Relaxed point defects in AgAu2In3O6 (C2/m)

Each is one defect in a periodic cell, named by the atoms that it adds and removes. Nearby atoms may have rearranged, and its site needn't be the most stable one. Unless it was free, the lattice is the bulk crystal's, which may come from another functional.

In in place of one O atom (Ag6Au12In19O35, charge +3), loosely relaxed in r2SCAN+rVV10:
72
Lattice="0 -9.8649 0 6.637 -4.9325 6.2437 -3.7685 0 12.4701" pbc="T T T"
Ag 0.019 -6.575 0.016
O 0.046 -9.854 2.146
O 0.017 -6.557 2.114
O -0.011 -3.287 2.089
In 1.914 -3.247 2.996
In 1.903 -6.559 3.107
In -0.911 -1.644 3.147
In 1.906 -9.844 3.229
In -0.891 -8.202 3.174
In -0.92 -4.923 3.176
O 3.848 -9.858 4.188
O 3.814 -6.56 4.187
O 1.071 -4.865 4.194
O 3.84 -3.235 4.159
O 0.996 -1.675 4.233
O 0.985 -8.165 4.301
In 1.905 -4.609 6.073
Au 4.022 -12.962 6.189
Au 3.877 -9.851 6.218
Au 3.834 -6.604 6.205
Au 0.963 -1.694 6.244
Au 0.899 -8.175 6.33
Ag 6.584 -8.196 6.258
Au -0.142 -5.355 7.349
O 3.849 -13.151 8.224
O 3.83 -9.866 8.243
O 3.791 -6.563 8.236
O 0.958 -11.55 8.274
O -1.874 -9.868 8.353
O 0.918 -8.207 8.376
O -1.852 -6.548 8.376
O -1.921 -3.287 8.352
In 2.878 -11.505 9.305
In 2.878 -8.244 9.317
In -0.003 -9.907 9.382
In 2.975 -4.937 9.401
In -0.042 -3.268 9.372
In -0.023 -6.714 9.704
O 1.891 -3.361 10.319
O 4.714 -11.513 10.402
O 1.919 -9.882 10.394
O 4.723 -8.204 10.408
O 1.966 -6.542 10.401
O 4.787 -4.926 10.433
O -1 -8.337 10.542
O -0.901 -4.93 10.464
O -0.928 -1.666 10.465
Au 1.947 -9.856 12.432
Au 1.898 -3.342 12.395
Ag 4.369 -11.686 12.485
Au -0.944 -11.488 12.492
Ag -3.709 -9.844 12.519
Ag 4.626 -8.222 12.5
Au 1.976 -6.538 12.459
Ag 4.739 -4.952 12.519
Au -0.905 -4.911 12.495
Au -1.006 -8.287 12.566
O 1.929 -13.148 14.438
O -0.923 -11.444 14.522
O 1.944 -9.842 14.463
O 1.923 -6.563 14.482
O -0.889 -4.923 14.515
O -0.942 -8.222 14.581
In 1.002 -11.48 15.497
In 0.988 -8.21 15.537
In 3.781 -13.177 15.618
In 3.788 -6.562 15.648
In 1 -4.917 15.554
In 3.776 -9.846 15.671
O 2.843 -11.523 16.633
O 2.816 -8.2 16.655
O 2.82 -4.926 16.668

In in place of one O atom (Ag6Au12In19O35, charge +2, atomic moments summing to 0.8 μB), loosely relaxed in r2SCAN+rVV10:
72
Lattice="0 -9.8649 0 6.637 -4.9325 6.2437 -3.7685 0 12.4701" pbc="T T T"
Ag 0.011 -9.862 0.047
O 0.072 -6.673 2.016
O 0.073 -3.195 2.019
O 0.026 -9.872 2.142
In 1.9 -9.868 3.154
In -0.892 -8.214 3.166
In 1.896 -6.566 3.175
In 1.892 -3.303 3.184
In -0.895 -1.657 3.174
O 0.81 -4.94 4.127
O 3.807 -9.861 4.166
O 3.784 -6.569 4.246
O 0.975 -8.207 4.271
O 3.78 -3.295 4.252
O 0.976 -1.66 4.279
In -0.689 -5.034 5.633
Au 3.773 -9.861 6.181
Au 0.956 -11.514 6.306
Ag -1.759 -9.901 6.322
Au 0.948 -8.216 6.297
Au 3.802 -6.557 6.289
Au 3.79 -3.301 6.298
Au 1.331 -4.839 7.339
O 3.734 -9.868 8.206
O 3.845 -13.134 8.349
O 0.971 -11.465 8.341
O 0.971 -8.238 8.332
O -1.868 -6.588 8.333
O 3.846 -6.59 8.336
O -1.88 -3.259 8.326
O -1.85 -9.86 8.386
In 5.728 -9.863 8.888
In 0.01 -6.576 9.33
In 0 -3.261 9.335
In 2.886 -11.498 9.377
In -2.831 -8.223 9.4
In 2.887 -8.226 9.361
In -2.82 -4.926 9.35
In -2.835 -1.627 9.4
In 0.008 -9.852 9.465
In 2.957 -4.931 9.506
O 4.84 -11.379 10.396
O 1.957 -9.858 10.448
O 4.825 -8.345 10.384
O 1.902 -6.563 10.431
O -0.868 -4.92 10.421
O 1.895 -3.297 10.439
O -0.909 -8.181 10.486
O 4.807 -4.932 10.49
O -0.914 -1.659 10.49
Ag -3.699 -6.708 12.417
Ag -3.691 -3.168 12.417
Ag 4.236 -11.979 12.525
Au 1.957 -9.865 12.48
Au -0.942 -8.193 12.52
Ag 4.261 -7.897 12.5
Au 1.84 -6.511 12.479
Au -0.899 -4.929 12.487
Au 1.805 -3.338 12.484
Au -0.939 -1.663 12.524
O 1.88 -13.178 14.514
O 1.91 -9.869 14.495
O 1.887 -6.55 14.507
O -0.935 -4.932 14.545
O -0.938 -11.528 14.562
O -0.938 -8.209 14.558
In 0.969 -11.519 15.583
In 0.971 -8.21 15.573
In 0.962 -4.931 15.635
O 2.843 -11.499 16.604
O 2.841 -8.218 16.603
O 2.842 -4.923 16.668

In in place of one Ag atom (Ag5Au12In19O36, charge +2), loosely relaxed in r2SCAN+rVV10:
72
Lattice="0 -9.8649 0 6.637 -4.9325 6.2437 -3.7685 0 12.4701" pbc="T T T"
Ag 0 -6.613 0
O 0.024 -9.864 2.032
O 0.028 -6.599 2.093
O 0.031 -3.271 2.092
In 1.899 -9.863 3.211
In -0.947 -8.199 3.176
In 1.885 -6.575 3.18
In 1.885 -3.289 3.178
In -0.947 -1.665 3.165
O 3.836 -9.862 4.165
O 0.952 -8.228 4.25
O 3.846 -6.563 4.163
O 0.952 -4.93 4.242
O 3.845 -3.298 4.165
O 0.95 -1.633 4.247
In 6.578 -14.749 6.243
Au 3.95 -13.181 6.198
Au 3.85 -9.865 6.197
Au 3.945 -6.547 6.195
Ag -1.88 -3.33 6.233
Ag -1.881 -0.002 6.236
Au 0.908 -8.224 6.287
Au 0.93 -4.937 6.275
Au 0.914 -1.65 6.284
O 3.847 -13.157 8.217
O 3.806 -9.866 8.218
O 3.844 -6.573 8.215
O 0.929 -11.509 8.317
O -1.873 -9.867 8.342
O 0.926 -8.221 8.321
O -1.843 -6.558 8.335
O 0.954 -4.932 8.308
O -1.842 -3.308 8.332
In 2.863 -11.502 9.303
In 5.696 -9.864 9.346
In 2.864 -8.226 9.302
In 2.878 -4.932 9.299
In -0.004 -9.865 9.416
In 0.01 -6.57 9.41
In -2.82 -4.931 9.367
In 0.011 -3.292 9.408
O 4.716 -11.486 10.381
O 1.922 -9.863 10.403
O 4.717 -8.237 10.377
O 1.948 -6.576 10.391
O 4.746 -4.932 10.372
O 1.949 -3.287 10.391
O -0.971 -8.223 10.495
O -0.929 -4.93 10.493
O -0.968 -1.64 10.495
Au 1.961 -13.148 12.425
Au 1.944 -9.862 12.436
Au 1.963 -6.577 12.426
Ag 4.749 -11.464 12.48
Au -1.08 -8.257 12.514
Au -0.98 -4.934 12.513
Ag -3.758 -3.25 12.469
Au -1.076 -1.618 12.515
O 1.925 -13.161 14.462
O -0.969 -11.499 14.549
O 1.925 -9.867 14.469
O -0.97 -8.231 14.547
O 1.927 -6.57 14.463
O -0.963 -4.934 14.546
In 3.822 -13.132 15.545
In 0.99 -11.507 15.53
In 0.99 -8.222 15.53
In 3.822 -6.597 15.549
In 0.976 -4.933 15.489
O 2.843 -11.526 16.622
O 2.844 -8.2 16.619
O 2.843 -4.927 16.679

In in place of one Ag atom (Ag5Au12In19O36, charge +1, atomic moments summing to 0.8 μB), relaxed in r2SCAN+rVV10:
72
Lattice="0 -9.8649 0 6.637 -4.9325 6.2437 -3.7685 0 12.4701" pbc="T T T"
O 0.013 -9.866 2.05
O 0.027 -6.602 2.105
O 0.024 -3.285 2.092
In 1.9 -9.869 3.148
In -0.937 -4.932 3.107
In 1.887 -3.291 3.139
In -0.941 -8.209 3.195
In 1.893 -6.583 3.176
In -0.937 -1.657 3.15
O 3.822 -9.867 4.166
O 0.97 -8.238 4.246
O 3.842 -6.569 4.162
O 0.962 -4.931 4.236
O 3.809 -3.293 4.158
O 0.967 -1.636 4.231
In 6.208 -14.475 6.243
Au 3.791 -13.096 6.209
Au 3.845 -9.859 6.2
Au 3.908 -6.562 6.199
Ag -1.882 -6.529 6.244
Au 0.936 -8.228 6.279
Au 0.939 -4.933 6.268
Au 0.954 -1.648 6.266
O 3.806 -9.87 8.227
O 3.829 -6.569 8.228
O 3.808 -13.14 8.251
O 0.954 -11.512 8.302
O -1.867 -9.886 8.346
O 0.944 -8.226 8.311
O -1.843 -6.577 8.334
O 0.954 -4.942 8.303
O -1.85 -3.303 8.332
In 2.864 -11.499 9.339
In -2.809 -8.221 9.323
In 2.873 -8.223 9.308
In 2.87 -4.933 9.321
In 0.006 -9.871 9.401
In 0.012 -6.583 9.405
In -2.815 -4.941 9.354
In 0.012 -3.295 9.385
In -2.812 -1.666 9.363
O 4.728 -11.485 10.394
O 1.928 -9.855 10.405
O 4.727 -8.23 10.38
O 1.943 -6.581 10.397
O 4.736 -4.937 10.388
O 1.934 -3.29 10.402
O -0.941 -8.229 10.478
O -0.921 -4.937 10.474
O -0.922 -1.653 10.473
Au 1.958 -13.154 12.435
Au 1.955 -9.861 12.441
Au 1.969 -6.585 12.434
Au -0.988 -8.237 12.506
Ag 4.736 -8.247 12.479
Ag -3.694 -6.585 12.476
Ag 4.738 -4.958 12.491
Au -0.97 -4.946 12.498
Ag -3.744 -3.313 12.47
Au -0.96 -1.654 12.5
O 1.93 -13.16 14.471
O -0.937 -11.512 14.535
O 1.93 -9.875 14.473
O -0.942 -8.223 14.545
O 1.942 -6.585 14.47
O -0.954 -4.948 14.533
In 0.99 -11.51 15.541
In 0.996 -8.229 15.539
In 0.981 -4.941 15.483
O 2.849 -11.529 16.622
O 2.848 -8.231 16.622
O 2.834 -4.937 16.66

In in place of one Au atom (Ag6Au11In19O36, charge +2), loosely relaxed in r2SCAN+rVV10:
72
Lattice="0 -9.8649 0 6.637 -4.9325 6.2437 -3.7685 0 12.4701" pbc="T T T"
O 0.035 -9.865 2.072
O 0.043 -6.574 2.089
O 0.038 -3.292 2.089
In -0.933 -8.216 3.105
In -0.935 -4.931 3.122
In -0.935 -1.644 3.105
In 1.881 -9.863 3.151
In 1.888 -6.566 3.181
In 1.885 -3.295 3.18
O 3.799 -9.861 4.181
O 0.966 -8.222 4.23
O 3.814 -6.558 4.174
O 3.813 -3.303 4.176
O 0.964 -1.637 4.228
O 0.953 -4.93 4.251
Au 3.837 -13.158 6.216
Ag 6.633 -11.507 6.246
Ag -1.852 -9.861 6.217
Au 3.815 -9.857 6.228
Ag 6.613 -8.232 6.243
Ag -1.754 -6.627 6.231
Au 3.834 -6.564 6.216
Ag 6.551 -4.948 6.227
Ag -1.76 -3.243 6.231
Au 0.948 -8.223 6.263
Au 0.941 -4.931 6.284
Au 0.945 -1.648 6.26
O 3.805 -13.149 8.245
O 3.802 -6.578 8.247
O 0.964 -11.518 8.304
O -1.88 -9.866 8.309
O 3.786 -9.862 8.264
O 0.966 -8.211 8.308
O -1.844 -6.587 8.328
O 0.962 -4.93 8.326
O -1.849 -3.28 8.325
In 2.88 -11.508 9.325
In 0.002 -9.864 9.278
In -2.823 -8.215 9.347
In 2.879 -8.217 9.335
In -2.812 -4.931 9.319
In 2.883 -4.929 9.322
In 0.019 -6.568 9.389
In 0.016 -3.292 9.384
O 4.735 -11.505 10.388
O 4.736 -8.217 10.389
O 1.932 -6.585 10.428
O 4.742 -4.926 10.378
O 1.931 -3.265 10.43
O 1.877 -9.867 10.488
O -0.907 -8.232 10.476
O -0.928 -4.926 10.477
O -0.916 -1.631 10.476
Au 1.953 -13.056 12.452
In 1.261 -9.928 12.455
Au -0.917 -8.19 12.499
Au 1.955 -6.637 12.451
Au -0.971 -4.927 12.502
Au -0.947 -1.697 12.499
O 1.877 -9.874 14.415
O 1.915 -13.114 14.47
O -0.921 -11.519 14.527
O -0.916 -8.212 14.524
O 1.911 -6.607 14.472
O -0.939 -4.928 14.53
In 0.983 -4.929 15.534
In 0.98 -11.515 15.637
In 0.982 -8.213 15.624
In 3.809 -6.578 15.587
O 2.869 -11.485 16.618
O 2.866 -8.236 16.612
O 2.845 -4.926 16.601

In in place of one Au atom (Ag6Au11In19O36, charge +1, atomic moments summing to 0.8 μB), relaxed in r2SCAN+rVV10:
72
Lattice="0 -9.8649 0 6.637 -4.9325 6.2437 -3.7685 0 12.4701" pbc="T T T"
Ag 0.005 -3.287 0.006
O 0.031 -9.865 2.074
O 0.041 -6.574 2.093
O 0.037 -3.291 2.093
In 1.884 -9.863 3.148
In -0.936 -8.217 3.104
In -0.935 -4.931 3.122
In -0.937 -1.643 3.105
In 1.891 -6.57 3.175
In 1.888 -3.292 3.175
O 3.792 -9.861 4.191
O 0.958 -8.222 4.225
O 3.815 -6.559 4.179
O 0.956 -4.93 4.245
O 3.812 -3.304 4.181
O 0.956 -1.637 4.225
Au 3.834 -13.162 6.219
Ag -1.862 -9.863 6.214
Au 3.819 -9.858 6.229
Ag -1.764 -6.62 6.229
Au 3.837 -6.561 6.218
Ag 6.585 -4.938 6.228
Ag -1.772 -3.246 6.23
Au 0.938 -8.213 6.255
Au 0.934 -4.931 6.279
Au 0.936 -1.654 6.254
O 3.801 -13.152 8.249
O 3.8 -6.576 8.249
O 0.958 -11.527 8.291
O -1.876 -9.866 8.304
O 3.804 -9.862 8.257
O 0.96 -8.2 8.293
O -1.85 -6.58 8.324
O 0.955 -4.93 8.319
O -1.853 -3.287 8.321
In 2.875 -11.504 9.323
In 0.008 -9.863 9.283
In -2.821 -8.217 9.345
In 2.874 -8.22 9.33
In -2.819 -4.931 9.333
In 2.874 -4.929 9.326
In 0.012 -6.57 9.389
In 0.009 -3.29 9.385
O 4.738 -11.507 10.385
O 1.9 -9.864 10.423
O 4.738 -8.215 10.386
O 1.929 -6.578 10.421
O 4.74 -4.927 10.375
O 1.926 -3.272 10.422
O -0.913 -8.229 10.462
O -0.93 -4.928 10.477
O -0.922 -1.632 10.459
Au 1.948 -13.085 12.453
In 1.302 -9.936 12.456
Au -0.934 -8.186 12.5
Ag -3.757 -6.577 12.479
Au 1.953 -6.607 12.451
Au -0.965 -4.929 12.504
Au -0.971 -1.705 12.498
O 1.912 -13.124 14.48
O -0.926 -11.522 14.543
O 1.896 -9.871 14.48
O -0.921 -8.21 14.541
O 1.91 -6.599 14.477
O -0.94 -4.931 14.536
In 0.986 -4.93 15.54
In 0.986 -11.511 15.639
In 0.988 -8.217 15.624
In 3.813 -6.578 15.583
O 2.874 -11.503 16.633
O 2.87 -8.221 16.628
O 2.849 -4.929 16.603
